Relaxed structures from a DFT study of interstitial H near the interface of Al2O3 on GaN(0001)

They can include metastable forms and reference structures, such as a clean host or a free molecule. Learned potentials proposed many of the starting structures, and made any amorphous part.

A periodic cell (Al52Ga75H5N75O79, net moment 1 μB), relaxed in r2SCAN:
286
Lattice="11.4785 0 0 -0.4415 11.47 0 -0.3313 -0.3754 23.6772" pbc="T T T"
N 7.847 5.506 0.018
N 0.79 10.098 0.022
N 8.729 2.463 0.088
N 2.522 4.012 0.066
N 10.945 4.798 0.109
N 6.958 8.562 0.139
N 6.533 0.181 0.217
N 0.334 1.694 0.17
N 4.742 6.272 0.154
N 1.683 7.077 0.229
N 3.902 9.375 0.179
N 10.041 7.849 0.273
N 9.151 10.899 0.272
Ga 5.154 1.492 0.66
Ga 2.154 2.202 0.69
Ga 10.465 3.008 0.73
Ga 7.346 3.744 0.654
Ga 4.309 4.476 0.737
Ga 2.541 10.637 0.733
Ga 8.292 0.74 0.836
Ga 1.228 5.259 0.765
Ga 9.558 6.025 0.758
Ga 6.546 6.76 0.758
Ga 3.48 7.584 0.805
Ga 0.34 8.369 0.814
Ga 5.666 9.838 0.815
Ga 10.963 11.345 0.783
Ga 8.678 9.096 0.871
N 5.179 1.45 2.652
N 2.103 2.215 2.666
N 10.489 2.981 2.693
N 7.389 3.736 2.659
N 4.301 4.5 2.702
N 1.221 5.282 2.717
N 9.582 6.049 2.718
N 6.523 6.796 2.72
N 3.435 7.573 2.744
N 2.537 10.634 2.699
N 10.949 11.386 2.729
N 8.282 0.7 2.765
N 0.352 8.342 2.753
N 8.719 9.103 2.797
N 5.647 9.863 2.752
Ga 10.905 4.789 3.228
Ga 3.427 0.947 3.335
Ga 0.345 1.704 3.344
Ga 5.633 3.22 3.321
Ga 2.547 3.99 3.344
Ga 7.822 5.503 3.338
Ga 4.757 6.282 3.348
Ga 6.501 0.193 3.357
Ga 8.715 2.49 3.353
Ga 1.673 7.06 3.377
Ga 10.058 7.825 3.367
Ga 6.953 8.576 3.395
Ga 3.868 9.369 3.361
Ga 0.795 10.125 3.391
Ga 9.175 10.895 3.388
H 0.29 3.979 4.96
N 6.51 0.178 5.309
N 3.417 0.946 5.298
N 0.335 1.704 5.318
N 8.713 2.452 5.316
N 5.641 3.224 5.285
N 2.529 4 5.32
N 11.049 4.649 5.279
N 7.871 5.499 5.297
N 4.767 6.29 5.305
N 1.683 7.074 5.332
N 10.083 7.789 5.324
N 6.974 8.583 5.34
N 3.873 9.368 5.314
N 0.787 10.111 5.337
N 9.187 10.876 5.339
Ga 5.182 1.446 5.948
Ga 4.325 4.499 5.926
Ga 6.534 6.794 5.947
Ga -0.084 -0.091 5.993
Ga 8.271 0.657 5.964
Ga 2.105 2.202 5.987
Ga 7.395 3.727 5.957
Ga 9.57 6.067 5.98
Ga 3.458 7.588 5.953
Ga 0.357 8.337 5.993
Ga 8.749 9.091 5.971
Ga 5.638 9.868 5.958
Ga 2.549 10.636 5.974
Ga 10.429 2.852 6.054
Ga 1.336 5.349 6.068
N -0.072 -0.096 7.949
N 8.294 0.662 7.916
N 5.176 1.449 7.895
N 2.096 2.201 7.944
N 7.418 3.733 7.904
N 4.316 4.51 7.87
N 9.627 6.004 7.899
N 6.553 6.807 7.89
N 3.434 7.574 7.901
N 0.355 8.313 7.943
N 8.775 9.081 7.919
N 5.638 9.877 7.904
N 2.537 10.629 7.923
N 10.51 2.94 7.972
N 1.229 5.269 7.991
Ga 5.635 3.23 8.511
Ga 4.776 6.299 8.492
Ga 6.984 8.613 8.517
Ga 3.87 9.366 8.545
Ga 6.51 0.198 8.561
Ga 3.427 0.929 8.591
Ga 8.721 2.438 8.571
Ga 2.585 3.97 8.565
Ga 10.915 4.738 8.596
Ga 7.846 5.518 8.563
Ga 1.69 7.075 8.606
Ga 10.078 7.787 8.592
Ga 0.796 10.086 8.621
Ga 9.198 10.874 8.583
Ga 0.358 1.657 8.653
N 5.636 3.254 10.435
N 4.788 6.321 10.414
N 6.995 8.664 10.447
N 6.489 0.248 10.507
N 3.403 0.925 10.546
N 8.74 2.445 10.5
N 2.608 3.973 10.519
N 7.824 5.531 10.521
N 10.076 7.747 10.542
N 3.858 9.376 10.485
N 9.221 10.884 10.528
N 0.351 1.633 10.641
N 10.881 4.739 10.561
N 1.704 7.032 10.577
N 0.806 10.019 10.584
Ga 1.231 5.215 11.014
Ga 7.395 3.719 11.061
Ga 4.385 4.56 11.078
Ga 6.518 6.869 11.072
Ga 3.498 7.589 11.096
Ga 8.778 9.107 11.094
Ga 5.638 9.921 11.063
Ga 8.28 0.658 11.191
Ga 5.15 1.522 11.176
Ga 2.129 2.211 11.22
Ga 10.478 2.924 11.155
Ga 2.542 10.612 11.215
Ga 9.541 6.017 11.286
Ga 0.343 8.24 11.266
Ga -0.508 11.269 11.306
H 8.302 0.591 12.723
O 1.103 5.034 12.844
O 6.588 7.386 12.836
O 4.793 1.948 12.948
O 7.318 3.376 12.884
O 4.781 4.788 12.918
O 3.884 7.509 12.897
O 9.079 8.966 12.923
O 5.343 9.995 12.879
O 1.834 2.461 13.056
O 10.394 3.007 13.091
O 9.032 6.133 13.141
O -0.247 10.712 13.101
O 2.562 10.844 13.1
O 0.225 7.861 13.174
Al 5.604 3.319 13.747
Al 8.144 7.678 13.665
Al 0.507 3.597 13.798
Al 5.299 8.381 13.809
Al 8.728 2.91 13.892
Al 4.027 6.067 13.925
Al 0.837 6.385 13.943
Al 4.175 10.891 13.935
Al 10.571 9.209 14.074
Al 1.134 11.154 14.309
Al 2.839 2.416 14.538
O 8.648 1.338 14.754
O -0.293 5.24 14.829
O 2.425 6.205 14.767
Al 9.337 5.741 14.919
O 6.966 8.625 14.855
O 5.527 0.476 15.01
O 4.113 3.618 14.995
O 4.252 9.421 14.973
O 5.084 6.859 15.067
O 9.647 7.63 15.106
O 0.411 0.798 15.17
O 3.031 0.762 15.231
O 6.643 2.986 15.233
O 8.975 4.021 15.193
O 0.714 9.642 15.237
O 9.439 10.25 15.219
Al 10.139 0.507 15.367
O 1.353 3.162 15.371
Al 7.016 1.181 15.591
O 7.528 5.947 15.657
Al 7.956 9.648 15.945
Al 6.5 7.323 16.129
Al 7.456 4.228 16.294
Al 4.49 0.849 16.497
Al 2.416 6.5 16.513
Al 0.618 1.979 16.633
Al -0.163 5.066 16.631
O 7.246 11.101 16.558
Al 4.343 3.974 16.725
Al 4.066 9.165 16.662
O 10.321 1.438 16.846
O 2.581 8.225 16.85
O 0.743 6.494 16.91
Al 0.976 9.119 16.892
O 9.728 5.833 16.963
Al 9.619 7.619 17.02
O 7.968 8.279 17.086
O 6.137 1.448 17.206
O 3.807 2.38 17.274
O 5.325 8.064 17.349
O 5.918 4.537 17.37
O 3.227 5.223 17.417
O 10.768 8.909 17.434
O -0.032 3.555 17.51
O 3.97 10.761 17.456
O 8.497 3.828 17.776
Al 9.559 2.47 18.023
Al 7.139 0.379 18.077
O 1.504 1.405 18.117
O 1.554 9.87 18.474
Al 9.054 5.37 18.694
O 8.485 1.202 18.755
Al 3.285 2.33 18.96
O 9.694 7.234 19.003
Al 5.066 7.688 19.062
Al 10.262 9.312 19.115
Al 1.524 -0.01 19.206
Al 5.883 4.65 19.198
O 5.899 10.805 19.248
O 2.122 3.688 19.343
O 8.672 10.133 19.342
O -0.637 11.029 19.304
Al 0.301 3.476 19.385
Al 2.921 5.329 19.369
O 4.64 6.024 19.422
O 3.742 8.824 19.421
Al 4.084 10.665 19.354
O 10.556 2.204 19.504
O 10.699 4.968 19.454
O 1.671 6.653 19.458
O 3.389 0.615 19.594
Al 1.94 8.457 19.645
Al 9.853 0.509 19.669
O 4.792 3.284 19.66
O 7.527 5.224 19.698
Al -0.196 6.677 19.809
O 6.495 8.102 19.931
Al 7.106 9.697 19.857
O 0.112 8.514 20.073
O 1.573 -0.268 21.131
O 6.72 2.094 21.322
O 0.528 3.629 21.307
O 3.035 5.144 21.294
O 3.973 10.634 21.318
O 9.312 0.638 21.401
O 3.395 2.294 21.541
Al 5.228 2.947 21.54
O 5.797 4.779 21.514
O 2.035 8.662 21.465
O 8.952 3.866 21.567
Al 7.593 5.142 21.634
O 10.782 6.332 21.551
O 7.234 9.768 21.628
Al 3.159 0.467 21.668
O 8.017 6.93 21.716
O 4.824 7.652 21.734
O 10.018 9.277 21.722
Al 0.47 9.603 21.753
Al 8.335 2.14 21.876
Al 2.228 3.649 21.855
Al 10.598 4.531 21.896
Al 6.626 8.078 21.879
Al 4.47 5.905 21.968
Al 3.661 9.015 22.002
Al 9.624 7.541 22.123
Al 8.756 10.489 22.132
H -0.01 1.292 22.825
H 6.236 -0.224 22.873
H 1.353 6.737 22.886
N 3.087 0.52 23.64
N 5.253 2.873 23.633

A periodic cell (Al52Ga75H5N75O79, charge +1), relaxed in HSE06:
286
Lattice="11.4785 0 0 -0.4415 11.47 0 -0.3313 -0.3754 23.6772" pbc="T T T"
N 7.825 5.475 0.015
N 0.808 10.111 0.008
N 8.736 2.459 0.112
N 2.527 3.995 0.062
N 10.966 4.75 0.065
N 6.924 8.551 0.132
N 6.533 0.168 0.234
N 0.341 1.674 0.185
N 4.752 6.256 0.167
N 1.716 7.032 0.206
N 3.892 9.357 0.178
N 9.148 10.92 0.249
N 10.04 7.824 0.408
Ga 5.152 1.48 0.67
Ga 2.16 2.191 0.693
Ga 7.332 3.717 0.669
Ga 4.306 4.46 0.744
Ga 9.548 5.867 0.711
Ga 0.461 8.378 0.734
Ga 2.557 10.638 0.737
Ga 8.287 0.744 0.847
Ga 10.482 2.985 0.756
Ga 1.223 5.223 0.773
Ga 6.547 6.742 0.765
Ga 3.499 7.563 0.816
Ga 8.588 9.175 0.811
Ga 5.64 9.833 0.825
Ga 10.963 11.335 0.786
Ga 10.056 7.785 2.593
N 5.183 1.436 2.662
N 2.11 2.197 2.666
N 10.503 2.965 2.711
N 7.392 3.723 2.671
N 4.303 4.487 2.708
N 1.221 5.26 2.722
N 9.6 5.955 2.682
N 6.534 6.783 2.725
N 0.394 8.331 2.693
N 2.537 10.617 2.703
N 10.95 11.362 2.729
N 8.289 0.683 2.775
N 3.435 7.557 2.752
N 8.701 9.105 2.752
N 5.648 9.847 2.761
Ga 3.43 0.933 3.342
Ga 5.634 3.209 3.331
Ga 6.505 0.181 3.369
Ga 0.355 1.69 3.355
Ga 8.726 2.48 3.367
Ga 2.546 3.971 3.355
Ga 10.95 4.736 3.383
Ga 7.83 5.49 3.359
Ga 4.761 6.266 3.357
Ga 1.674 7.029 3.389
Ga 6.952 8.558 3.408
Ga 3.866 9.353 3.374
Ga 0.793 10.109 3.397
Ga 9.183 10.883 3.402
H 10.078 7.854 4.569
N 6.518 0.178 5.316
N 3.422 0.934 5.299
N 0.346 1.683 5.312
N 8.74 2.468 5.322
N 5.641 3.221 5.29
N 2.535 3.983 5.313
N 10.939 4.748 5.333
N 7.854 5.515 5.307
N 4.764 6.286 5.308
N 1.66 7.042 5.336
N 6.971 8.586 5.346
N 3.864 9.352 5.322
N 0.782 10.095 5.339
N 9.182 10.873 5.345
N 10.063 7.811 5.573
Ga 4.313 4.495 5.927
Ga 11.391 -0.09 6.001
Ga 8.285 0.684 5.966
Ga 5.184 1.444 5.95
Ga 2.103 2.198 5.975
Ga 10.51 2.952 5.98
Ga 7.401 3.73 5.953
Ga 1.224 5.256 5.995
Ga 9.598 5.967 6.018
Ga 6.532 6.791 5.959
Ga 3.438 7.56 5.955
Ga 8.702 9.131 6.042
Ga 5.628 9.869 5.964
Ga 2.547 10.63 5.976
Ga 0.404 8.334 6.054
N 8.295 0.668 7.915
N 5.175 1.448 7.893
N 2.096 2.197 7.933
N 10.52 2.95 7.937
N 7.413 3.739 7.9
N 4.313 4.509 7.868
N 9.606 6.01 7.947
N 6.544 6.812 7.899
N 3.427 7.569 7.901
N 5.632 9.878 7.907
N 2.53 10.626 7.921
N -0.075 -0.101 7.952
N 1.216 5.259 7.96
N 0.359 8.312 7.981
N 8.756 9.098 7.966
Ga 8.738 2.453 8.543
Ga 5.633 3.23 8.506
Ga 2.572 3.975 8.545
Ga 4.77 6.296 8.494
Ga 6.968 8.613 8.542
Ga 3.862 9.362 8.543
Ga 6.511 0.202 8.559
Ga 3.423 0.929 8.584
Ga 0.349 1.667 8.633
Ga 10.909 4.739 8.598
Ga 7.836 5.522 8.579
Ga 1.687 7.047 8.599
Ga 10.066 7.785 8.609
Ga 0.794 10.09 8.639
Ga 9.195 10.889 8.605
N 5.632 3.253 10.43
N 4.786 6.319 10.415
N 6.487 0.252 10.503
N 3.398 0.923 10.536
N 8.743 2.458 10.476
N 2.603 3.976 10.502
N 7.812 5.532 10.533
N 6.986 8.667 10.465
N 3.853 9.378 10.48
N 9.22 10.891 10.545
N 0.344 1.635 10.625
N 10.879 4.742 10.563
N 1.704 7.026 10.573
N 10.069 7.753 10.553
N 0.803 10.021 10.595
Ga 1.228 5.213 11.015
Ga 7.391 3.716 11.057
Ga 4.38 4.555 11.072
Ga 6.512 6.87 11.089
Ga 3.498 7.59 11.09
Ga 8.774 9.112 11.108
Ga 5.63 9.928 11.068
Ga 8.278 0.679 11.18
Ga 5.144 1.522 11.168
Ga 2.123 2.212 11.196
Ga 10.475 2.927 11.152
Ga 2.541 10.613 11.22
Ga 9.536 6.019 11.284
Ga 0.342 8.234 11.264
Ga -0.506 11.274 11.317
H 8.311 0.648 12.719
O 1.094 5.029 12.841
O 6.6 7.393 12.849
O 4.78 1.942 12.942
O 7.317 3.361 12.876
O 4.782 4.777 12.916
O 3.912 7.521 12.885
O 9.089 8.97 12.935
O 5.337 10.012 12.879
O 1.84 2.453 13.03
O 10.398 3.005 13.089
O 9.042 6.138 13.142
O -0.238 10.721 13.114
O 2.561 10.829 13.101
O 0.23 7.85 13.164
Al 5.606 3.303 13.747
Al 8.159 7.679 13.677
Al 0.522 3.584 13.787
Al 5.313 8.403 13.81
Al 8.725 2.908 13.896
Al 4.062 6.082 13.904
Al 0.85 6.382 13.942
Al 4.168 10.91 13.946
Al 10.584 9.214 14.08
Al 1.142 11.118 14.336
Al 2.862 2.384 14.499
O 2.457 6.194 14.732
O 8.668 1.336 14.76
O -0.275 5.246 14.84
Al 9.352 5.74 14.916
O 6.978 8.631 14.859
O 5.547 0.484 15.01
O 4.13 3.578 14.995
O 4.276 9.437 14.977
O 5.091 6.869 15.072
O 9.63 7.625 15.114
O 3.069 0.735 15.211
O 0.449 0.765 15.226
O 6.665 2.984 15.224
O 8.967 4.036 15.184
O 0.707 9.585 15.234
O 9.458 10.266 15.23
O 1.378 3.137 15.338
Al 10.17 0.524 15.382
Al 7.035 1.182 15.588
O 7.545 5.962 15.697
Al 7.975 9.653 15.935
Al 6.508 7.339 16.131
Al 7.457 4.236 16.289
Al 4.512 0.852 16.495
Al 2.476 6.521 16.466
Al 0.651 2.023 16.642
Al -0.106 5.149 16.634
O 7.258 11.098 16.553
Al 4.33 3.958 16.721
Al 4.101 9.183 16.663
O 10.342 1.549 16.811
O 0.769 6.646 16.791
O 2.646 8.224 16.846
Al 0.963 8.966 16.868
O 9.77 5.835 16.994
Al 9.594 7.612 17.023
O 7.966 8.304 17.099
O 6.157 1.449 17.203
O 3.813 2.366 17.287
O 5.905 4.521 17.366
O 3.201 5.216 17.401
O 5.344 8.071 17.362
O 10.744 8.89 17.439
O 0.104 3.659 17.522
O 3.995 10.769 17.469
O 8.498 3.842 17.782
Al 9.508 2.457 18.028
Al 7.132 0.354 18.066
O 1.506 1.431 18.149
O 1.531 9.819 18.453
O 8.493 1.16 18.742
Al 9.063 5.366 18.716
Al 3.294 2.317 18.972
O 9.684 7.205 19.029
Al 5.062 7.68 19.065
Al 10.281 9.327 19.101
Al 1.54 -0.033 19.175
Al 5.876 4.637 19.187
O 5.913 10.783 19.252
O -0.63 11.042 19.284
Al 0.325 3.467 19.366
O 2.154 3.684 19.382
Al 2.908 5.335 19.366
O 4.629 6.013 19.41
O 1.628 6.647 19.443
O 3.74 8.814 19.438
O 8.702 10.119 19.426
Al 4.095 10.651 19.36
O 10.543 2.223 19.471
O 3.39 0.591 19.594
O 10.681 4.948 19.551
Al 1.929 8.45 19.64
Al 9.869 0.519 19.677
O 4.814 3.262 19.672
O 7.517 5.213 19.71
Al -0.23 6.686 19.862
O 6.491 8.087 19.949
Al 7.115 9.676 19.866
O 0.089 8.524 20.101
O 1.577 -0.289 21.118
O 0.54 3.587 21.299
O 3.024 5.154 21.305
O 3.973 10.619 21.326
O 9.328 0.647 21.406
O 6.726 2.082 21.354
O 3.408 2.276 21.544
Al 5.233 2.935 21.541
O 5.786 4.769 21.527
O 2.028 8.638 21.463
O 8.94 3.856 21.579
Al 7.58 5.123 21.628
O 10.777 6.341 21.613
O 7.23 9.752 21.64
Al 3.158 0.45 21.66
O 4.815 7.633 21.741
Al 0.474 9.593 21.738
Al 2.238 3.635 21.836
Al 10.604 4.508 21.83
O 8.019 6.917 21.767
O 10.02 9.239 21.806
Al 8.337 2.137 21.901
Al 6.613 8.062 21.871
Al 4.466 5.89 21.979
Al 3.653 8.998 21.992
Al 8.76 10.484 22.1
Al 9.614 7.523 22.211
H -0.01 1.283 22.843
H 6.237 -0.239 22.892
H 1.417 6.663 22.865
N 3.091 0.511 23.644
N 5.249 2.856 23.651

A periodic cell (Al52Ga75H5N75O79, charge +1), relaxed in HSE06:
286
Lattice="11.4785 0 0 -0.4415 11.47 0 -0.3313 -0.3754 23.6772" pbc="T T T"
N 2.551 3.99 0.03
N 7.824 5.501 0.015
N 0.796 10.086 0.033
N 0.357 1.661 0.142
N 8.713 2.442 0.075
N 6.533 0.17 0.229
N 10.948 4.789 0.188
N 4.738 6.268 0.165
N 1.696 7.096 0.208
N 6.96 8.558 0.151
N 3.906 9.371 0.181
N 10.04 7.863 0.261
N 9.154 10.898 0.274
Ga 5.159 1.483 0.667
Ga 2.168 2.193 0.682
Ga 10.46 2.918 0.655
Ga 7.347 3.736 0.658
Ga 4.324 4.465 0.736
Ga 1.318 5.274 0.683
Ga 9.499 6.076 0.711
Ga 2.547 10.629 0.736
Ga 8.287 0.723 0.844
Ga 6.533 6.761 0.767
Ga 3.49 7.589 0.815
Ga 0.34 8.364 0.82
Ga 5.665 9.831 0.824
Ga 10.969 11.324 0.79
Ga 8.675 9.101 0.876
N 10.496 2.936 2.642
N 5.185 1.446 2.66
N 2.11 2.21 2.658
N 7.402 3.733 2.663
N 4.306 4.492 2.704
Ga 10.942 4.762 2.65
N 1.269 5.282 2.664
N 9.582 6.048 2.692
N 6.53 6.789 2.729
N 2.54 10.626 2.703
N 10.955 11.379 2.733
N 8.29 0.698 2.772
N 3.434 7.567 2.752
N 0.352 8.329 2.757
N 8.725 9.094 2.801
N 5.649 9.857 2.761
Ga 3.434 0.939 3.338
Ga 5.64 3.217 3.327
Ga 6.507 0.188 3.366
Ga 0.364 1.697 3.354
Ga 8.722 2.489 3.365
Ga 2.554 3.974 3.354
Ga 7.83 5.496 3.359
Ga 4.761 6.275 3.356
Ga 1.673 7.056 3.392
Ga 10.062 7.817 3.391
Ga 6.956 8.572 3.404
Ga 3.87 9.363 3.372
Ga 0.798 10.116 3.398
Ga 9.18 10.889 3.397
H 10.988 4.721 4.593
N 6.519 0.184 5.313
N 3.421 0.942 5.297
N 0.346 1.698 5.312
N 8.752 2.474 5.32
N 5.651 3.227 5.288
N 2.537 3.99 5.312
N 7.857 5.519 5.308
N 4.759 6.29 5.308
N 1.664 7.036 5.338
N 10.064 7.804 5.337
N 6.969 8.588 5.345
N 3.867 9.36 5.32
N 0.785 10.101 5.341
N 9.188 10.884 5.342
N 10.95 4.747 5.597
Ga 5.187 1.449 5.949
Ga 4.324 4.498 5.928
Ga -0.083 -0.09 5.996
Ga 8.286 0.679 5.964
Ga 2.106 2.204 5.981
Ga 7.411 3.738 5.958
Ga 9.57 6.065 6.027
Ga 6.526 6.798 5.953
Ga 3.438 7.574 5.955
Ga 0.347 8.32 5.997
Ga 8.745 9.099 5.978
Ga 5.636 9.871 5.96
Ga 2.546 10.632 5.976
Ga 10.498 2.9 6.051
Ga 1.292 5.279 6.064
N -0.07 -0.095 7.949
N 8.296 0.671 7.913
N 5.177 1.452 7.892
N 2.096 2.203 7.938
N 7.42 3.74 7.903
N 4.315 4.51 7.869
N 6.543 6.812 7.894
N 3.427 7.574 7.901
N 0.35 8.31 7.945
N 8.769 9.092 7.924
N 5.635 9.881 7.903
N 2.535 10.63 7.922
N 10.519 2.939 7.983
N 1.233 5.264 8.005
N 9.603 6.028 7.954
Ga 5.638 3.234 8.507
Ga 4.77 6.3 8.494
Ga 6.981 8.617 8.519
Ga 3.867 9.366 8.542
Ga 6.513 0.202 8.556
Ga 3.426 0.932 8.587
Ga 8.73 2.448 8.565
Ga 2.584 3.971 8.571
Ga 10.907 4.748 8.606
Ga 7.836 5.528 8.58
Ga 1.684 7.067 8.604
Ga 10.069 7.798 8.608
Ga 0.794 10.084 8.621
Ga 9.197 10.882 8.584
Ga 0.358 1.66 8.657
N 5.635 3.258 10.429
N 4.785 6.321 10.415
N 6.994 8.669 10.448
N 6.491 0.25 10.499
N 3.401 0.928 10.539
N 8.74 2.456 10.493
N 2.606 3.975 10.522
N 7.814 5.534 10.532
N 3.856 9.378 10.479
N 9.222 10.889 10.528
N 0.351 1.636 10.642
N 10.879 4.746 10.57
N 1.702 7.034 10.576
N 10.075 7.759 10.553
N 0.806 10.02 10.583
Ga 1.229 5.219 11.019
Ga 7.391 3.72 11.064
Ga 4.384 4.558 11.082
Ga 6.514 6.875 11.077
Ga 3.497 7.591 11.092
Ga 8.776 9.114 11.102
Ga 5.635 9.925 11.061
Ga 8.281 0.67 11.179
Ga 5.152 1.523 11.165
Ga 2.13 2.213 11.222
Ga 10.476 2.929 11.157
Ga 2.543 10.616 11.213
Ga 9.536 6.025 11.284
Ga 0.343 8.241 11.27
Ga -0.506 11.27 11.308
H 8.314 0.621 12.718
O 1.097 5.035 12.847
O 6.595 7.397 12.837
O 4.805 1.936 12.934
O 7.317 3.373 12.882
O 4.771 4.777 12.925
O 3.895 7.51 12.889
O 9.084 8.97 12.929
O 5.337 9.998 12.874
O 1.837 2.463 13.056
O 10.394 3.009 13.09
O 9.036 6.142 13.139
O -0.238 10.714 13.103
O 2.561 10.841 13.097
O 0.231 7.857 13.173
Al 5.601 3.303 13.748
Al 8.15 7.682 13.669
Al 0.507 3.596 13.797
Al 5.305 8.388 13.807
Al 8.722 2.907 13.895
Al 4.04 6.076 13.919
Al 4.172 10.894 13.935
Al 0.842 6.383 13.95
Al 10.578 9.212 14.077
Al 1.137 11.139 14.321
Al 2.831 2.402 14.543
O 8.657 1.335 14.757
O -0.29 5.241 14.834
O 2.439 6.198 14.762
Al 9.339 5.742 14.915
O 6.974 8.627 14.855
O 5.53 0.474 15.008
O 4.119 3.584 15.003
O 4.259 9.424 14.971
O 5.091 6.867 15.063
O 9.642 7.627 15.109
O 3.039 0.748 15.227
O 0.423 0.783 15.196
O 6.656 2.98 15.227
O 8.972 4.028 15.188
O 0.711 9.622 15.241
O 9.451 10.254 15.225
Al 10.149 0.51 15.377
O 1.348 3.151 15.367
Al 7.021 1.175 15.585
O 7.534 5.951 15.673
Al 7.968 9.646 15.939
Al 6.506 7.33 16.125
Al 7.46 4.228 16.289
Al 4.498 0.838 16.494
Al 2.431 6.489 16.508
O 7.254 11.097 16.55
Al 0.624 1.987 16.646
Al -0.152 5.079 16.634
Al 4.342 3.951 16.73
Al 4.075 9.159 16.657
O 10.33 1.467 16.843
O 0.752 6.519 16.883
O 2.598 8.213 16.85
Al 0.975 9.071 16.889
O 9.738 5.832 16.979
Al 9.612 7.614 17.017
O 7.971 8.286 17.088
O 6.142 1.437 17.2
O 3.805 2.361 17.284
O 5.915 4.521 17.367
O 3.216 5.199 17.425
O 5.331 8.061 17.352
O 10.766 8.89 17.445
O 0.012 3.579 17.525
O 3.976 10.752 17.459
O 8.501 3.829 17.777
Al 9.539 2.459 18.03
Al 7.136 0.361 18.066
O 1.507 1.415 18.145
O 1.547 9.845 18.474
Al 9.059 5.364 18.701
O 8.485 1.179 18.75
Al 3.267 2.31 18.96
O 9.691 7.219 19.026
Al 5.067 7.685 19.062
Al 10.273 9.306 19.118
Al 1.53 -0.027 19.205
Al 5.877 4.642 19.187
O 5.904 10.792 19.247
O -0.633 11.024 19.307
Al 0.29 3.469 19.389
O 2.12 3.672 19.409
Al 2.926 5.32 19.371
O 4.642 6.021 19.418
O 3.741 8.814 19.434
O 8.684 10.123 19.372
Al 4.087 10.65 19.35
O 10.541 2.203 19.504
O 10.691 4.957 19.483
O 1.662 6.641 19.46
O 3.386 0.594 19.598
Al 1.938 8.444 19.649
Al 9.854 0.498 19.669
O 4.779 3.289 19.661
O 7.525 5.201 19.707
Al -0.202 6.666 19.822
O 6.488 8.101 19.946
Al 7.109 9.689 19.865
O 0.108 8.502 20.091
O 1.577 -0.28 21.139
O 6.718 2.108 21.312
O 0.512 3.619 21.339
O 3.039 5.148 21.299
O 3.979 10.623 21.323
O 9.309 0.637 21.402
O 3.412 2.273 21.541
Al 5.224 2.948 21.529
O 5.789 4.774 21.526
O 2.035 8.65 21.471
O 8.955 3.866 21.607
Al 7.582 5.134 21.624
O 10.78 6.322 21.576
O 7.238 9.759 21.637
Al 3.167 0.45 21.664
O 8.015 6.922 21.726
O 10.027 9.282 21.735
Al 2.24 3.632 21.801
O 4.826 7.644 21.751
Al 0.476 9.596 21.756
Al 8.325 2.133 21.864
Al 10.595 4.531 21.915
Al 6.624 8.072 21.885
Al 4.471 5.9 21.976
Al 3.662 9.007 21.999
Al 9.621 7.55 22.107
Al 8.758 10.486 22.129
H 0.038 1.23 22.801
H 6.236 -0.24 22.888
H 1.381 6.797 22.87
N 3.095 0.511 23.647
N 5.262 2.86 23.646
